Relaxed crystal structures

La2PtGe2 (P4/mbm), relaxed in r2SCAN:
{"group": "P4/mbm", "cell": {"a": 6.775, "c": 4.926}, "sites": [["La", "4h", 0.1738, 0.6738, 0.5], ["Ge", "4g", 0.3637, 0.8637, 0], ["Pt", "2a", 0, 0, 0]]}

Nd2ScGe2 (P4/mbm), relaxed in r2SCAN:
{"group": "P4/mbm", "cell": {"a": 7.479, "c": 4.433}, "sites": [["Nd", "4h", 0.1751, 0.6751, 0.5], ["Ge", "4g", 0.3749, 0.8749, 0], ["Sc", "2a", 0, 0, 0]]}

Dy2ScGe2 (P4/mbm), relaxed in r2SCAN:
{"group": "P4/mbm", "cell": {"a": 7.314, "c": 4.239}, "sites": [["Dy", "4h", 0.1738, 0.6738, 0.5], ["Ge", "4g", 0.3724, 0.8724, 0], ["Sc", "2a", 0, 0, 0]]}

Ho2ScGe2 (P4/mbm), relaxed in r2SCAN:
{"group": "P4/mbm", "cell": {"a": 7.29, "c": 4.217}, "sites": [["Ho", "4h", 0.1737, 0.6737, 0.5], ["Ge", "4g", 0.3723, 0.8723, 0], ["Sc", "2a", 0, 0, 0]]}

Tb2ScGe2 (P4/mbm), relaxed in r2SCAN:
{"group": "P4/mbm", "cell": {"a": 7.337, "c": 4.263}, "sites": [["Tb", "4h", 0.1741, 0.6741, 0.5], ["Ge", "4g", 0.3729, 0.8729, 0], ["Sc", "2a", 0, 0, 0]]}

Gd2ScGe2 (P4/mbm), relaxed in r2SCAN:
{"group": "P4/mbm", "cell": {"a": 7.378, "c": 4.299}, "sites": [["Gd", "4h", 0.1737, 0.6737, 0.5], ["Ge", "4g", 0.374, 0.874, 0], ["Sc", "2a", 0, 0, 0]]}

La2PtGe2 (I41/amd), relaxed in r2SCAN:
{"group": "I4_1/amd", "origin": 2, "cell": {"a": 4.348, "c": 52.475}, "sites": [["La", "8e", 0, 0.25, 0.4639], ["La", "8e", 0, 0.25, 0.1], ["Pt", "8e", 0, 0.25, 0.9405], ["Ge", "8e", 0, 0.25, 0.9875], ["Ge", "8e", 0, 0.25, 0.164]]}

La2IrGe2 (I41/amd), relaxed in r2SCAN:
{"group": "I4_1/amd", "origin": 2, "cell": {"a": 4.365, "c": 51.456}, "sites": [["La", "8e", 0, 0.25, 0.463], ["La", "8e", 0, 0.25, 0.1001], ["Ir", "8e", 0, 0.25, 0.9394], ["Ge", "8e", 0, 0.25, 0.9867], ["Ge", "8e", 0, 0.25, 0.1646]]}

La2AuGe2 (I41/amd), relaxed in r2SCAN:
{"group": "I4_1/amd", "origin": 2, "cell": {"a": 4.382, "c": 53.229}, "sites": [["La", "8e", 0, 0.25, 0.465], ["La", "8e", 0, 0.25, 0.1013], ["Au", "8e", 0, 0.25, 0.9413], ["Ge", "8e", 0, 0.25, 0.9887], ["Ge", "8e", 0, 0.25, 0.1635]]}

La2PtGe2 (I41md), no spin, relaxed in r2SCAN:
{"group": "I4_1md", "cell": {"a": 4.318, "c": 53.063}, "sites": [["La", "4a", 0, 0, 0.286], ["La", "4a", 0, 0, 0.4646], ["La", "4a", 0, 0, 0.1025], ["La", "4a", 0, 0, 0.6508], ["Pt", "4a", 0, 0, 0.9417], ["Pt", "4a", 0, 0, 0.7614], ["Ge", "4a", 0, 0, 0.164], ["Ge", "4a", 0, 0, 0.9885], ["Ge", "4a", 0, 0, 0.8082], ["Ge", "4a", 0, 0, 0.5872]]}

La2PtGe2 (I41md), no spin, relaxed in r2SCAN:
{"group": "I4_1md", "cell": {"a": 4.277, "c": 53.938}, "sites": [["La", "4a", 0, 0, 0.286], ["La", "4a", 0, 0, 0.4657], ["La", "4a", 0, 0, 0.1034], ["La", "4a", 0, 0, 0.653], ["Ge", "4a", 0, 0, 0.9439], ["Pt", "4a", 0, 0, 0.7632], ["Pt", "4a", 0, 0, 0.162], ["Ge", "4a", 0, 0, 0.9902], ["Ge", "4a", 0, 0, 0.8091], ["Ge", "4a", 0, 0, 0.587]]}

La2PdGe2 (I41md), relaxed in r2SCAN:
{"group": "I4_1md", "cell": {"a": 4.309, "c": 53.36}, "sites": [["La", "4a", 0, 0, 0.286], ["La", "4a", 0, 0, 0.4647], ["La", "4a", 0, 0, 0.1025], ["La", "4a", 0, 0, 0.6502], ["Pd", "4a", 0, 0, 0.9417], ["Pd", "4a", 0, 0, 0.7619], ["Ge", "4a", 0, 0, 0.1642], ["Ge", "4a", 0, 0, 0.9885], ["Ge", "4a", 0, 0, 0.8084], ["Ge", "4a", 0, 0, 0.5871]]}

Nd2PtGe2 (I41/amd), relaxed in r2SCAN:
{"group": "I4_1/amd", "origin": 2, "cell": {"a": 4.264, "c": 52.076}, "sites": [["Nd", "8e", 0, 0.25, 0.4633], ["Nd", "8e", 0, 0.25, 0.1499], ["Pt", "8e", 0, 0.25, 0.9409], ["Ge", "8e", 0, 0.25, 0.9872], ["Ge", "8e", 0, 0.25, 0.0872]]}

La2PtGe2 (C2/m), relaxed in r2SCAN:
{"group": "C2/m", "cell": {"a": 11.242, "b": 4.414, "c": 11.271, "beta": 118.01}, "sites": [["La", "4i", 0.097, 0, 0.3936], ["La", "4i", 0.2918, 0, 0.8576], ["Pt", "4i", 0.4475, 0, 0.1918], ["Ge", "4i", 0.0486, 0, 0.9202], ["Ge", "4i", 0.3853, 0, 0.3881]]}

La2PtGe2 (Cmcm), relaxed in r2SCAN:
{"group": "Cmcm", "cell": {"a": 4.306, "b": 26.242, "c": 4.404}, "sites": [["La", "4c", 0, 0.4279, 0.25], ["La", "4c", 0, 0.6991, 0.25], ["Pt", "4c", 0, 0.1184, 0.25], ["Ge", "4c", 0, 0.0252, 0.25], ["Ge", "4c", 0, 0.8282, 0.25]]}

La2PtGe2 (I41md), relaxed in r2SCAN:
{"group": "I4_1md", "cell": {"a": 4.348, "c": 52.581}, "sites": [["La", "4a", 0, 0, 0.286], ["La", "4a", 0, 0, 0.4656], ["La", "4a", 0, 0, 0.6027], ["La", "4a", 0, 0, 0.1513], ["Pt", "4a", 0, 0, 0.9414], ["Pt", "4a", 0, 0, 0.7621], ["Ge", "4a", 0, 0, 0.665], ["Ge", "4a", 0, 0, 0.9887], ["Ge", "4a", 0, 0, 0.8088], ["Ge", "4a", 0, 0, 0.088]]}

La2PtGe2 (I41/amd), relaxed in PBEsol:
{"group": "I4_1/amd", "origin": 2, "cell": {"a": 4.289, "c": 52.174}, "sites": [["La", "8e", 0, 0.25, 0.4635], ["La", "8e", 0, 0.25, 0.1495], ["Pt", "8e", 0, 0.25, 0.9406], ["Ge", "8e", 0, 0.25, 0.9872], ["Ge", "8e", 0, 0.25, 0.0863]]}

La2PtGe2 (P42mc), relaxed in PBEsol:
{"group": "P4_2mc", "cell": {"a": 4.271, "c": 52.403}, "sites": [["La", "2b", 0.5, 0.5, 0.0363], ["La", "2c", 0, 0.5, 0.6076], ["La", "2a", 0, 0, 0.1721], ["La", "2c", 0, 0.5, 0.465], ["La", "2b", 0.5, 0.5, 0.8937], ["La", "2c", 0, 0.5, 0.8294], ["La", "2b", 0.5, 0.5, 0.2202], ["La", "2c", 0, 0.5, 0.2813], ["Pt", "2a", 0, 0, 0.0605], ["Pt", "2c", 0, 0.5, 0.1309], ["Pt", "2c", 0, 0.5, 0.9407], ["Pt", "2a", 0, 0, 0.8704], ["Ge", "2a", 0, 0, 0.0136], ["Ge", "2c", 0, 0.5, 0.0838], ["Ge", "2b", 0.5, 0.5, 0.1581], ["Ge", "2c", 0, 0.5, 0.9876], ["Ge", "2a", 0, 0, 0.9174], ["Ge", "2c", 0, 0.5, 0.3432], ["Ge", "2a", 0, 0, 0.2346], ["Ge", "2c", 0, 0.5, 0.7672]]}

La2PtGe2 (I41md), relaxed in PBEsol:
{"group": "I4_1md", "cell": {"a": 4.281, "c": 52.246}, "sites": [["La", "4a", 0, 0, 0.536], ["La", "4a", 0, 0, 0.2146], ["La", "4a", 0, 0, 0.3521], ["La", "4a", 0, 0, 0.9001], ["Pt", "4a", 0, 0, 0.6913], ["Pt", "4a", 0, 0, 0.0111], ["Ge", "4a", 0, 0, 0.4143], ["Ge", "4a", 0, 0, 0.7384], ["Ge", "4a", 0, 0, 0.0581], ["Ge", "4a", 0, 0, 0.8376]]}

La2PdGe2 (I41md), relaxed in PBEsol:
{"group": "I4_1md", "cell": {"a": 4.248, "c": 52.842}, "sites": [["La", "4a", 0, 0, 0.286], ["La", "4a", 0, 0, 0.4641], ["La", "4a", 0, 0, 0.1028], ["La", "4a", 0, 0, 0.6496], ["Pd", "4a", 0, 0, 0.9414], ["Pd", "4a", 0, 0, 0.7617], ["Ge", "4a", 0, 0, 0.1639], ["Ge", "4a", 0, 0, 0.9882], ["Ge", "4a", 0, 0, 0.8083], ["Ge", "4a", 0, 0, 0.5869]]}

La2PdGe2 (I41/amd), relaxed in PBEsol:
{"group": "I4_1/amd", "origin": 2, "cell": {"a": 4.275, "c": 52.325}, "sites": [["La", "8e", 0, 0.25, 0.464], ["La", "8e", 0, 0.25, 0.149], ["Pd", "8e", 0, 0.25, 0.9405], ["Ge", "8e", 0, 0.25, 0.9871], ["Ge", "8e", 0, 0.25, 0.0864]]}

La2PtGe2 (P41212), relaxed in r2SCAN:
{"group": "P4_12_12", "cell": {"a": 4.346, "c": 52.687}, "sites": [["La", "8b", 0.762, 0.2569, 0.1613], ["La", "8b", 0.7414, 0.7578, 0.2247], ["Pt", "8b", 0.241, 0.7575, 0.184], ["Ge", "8b", 0.2929, 0.757, 0.1378], ["Ge", "8b", 0.2411, 0.2575, 0.2113]]}
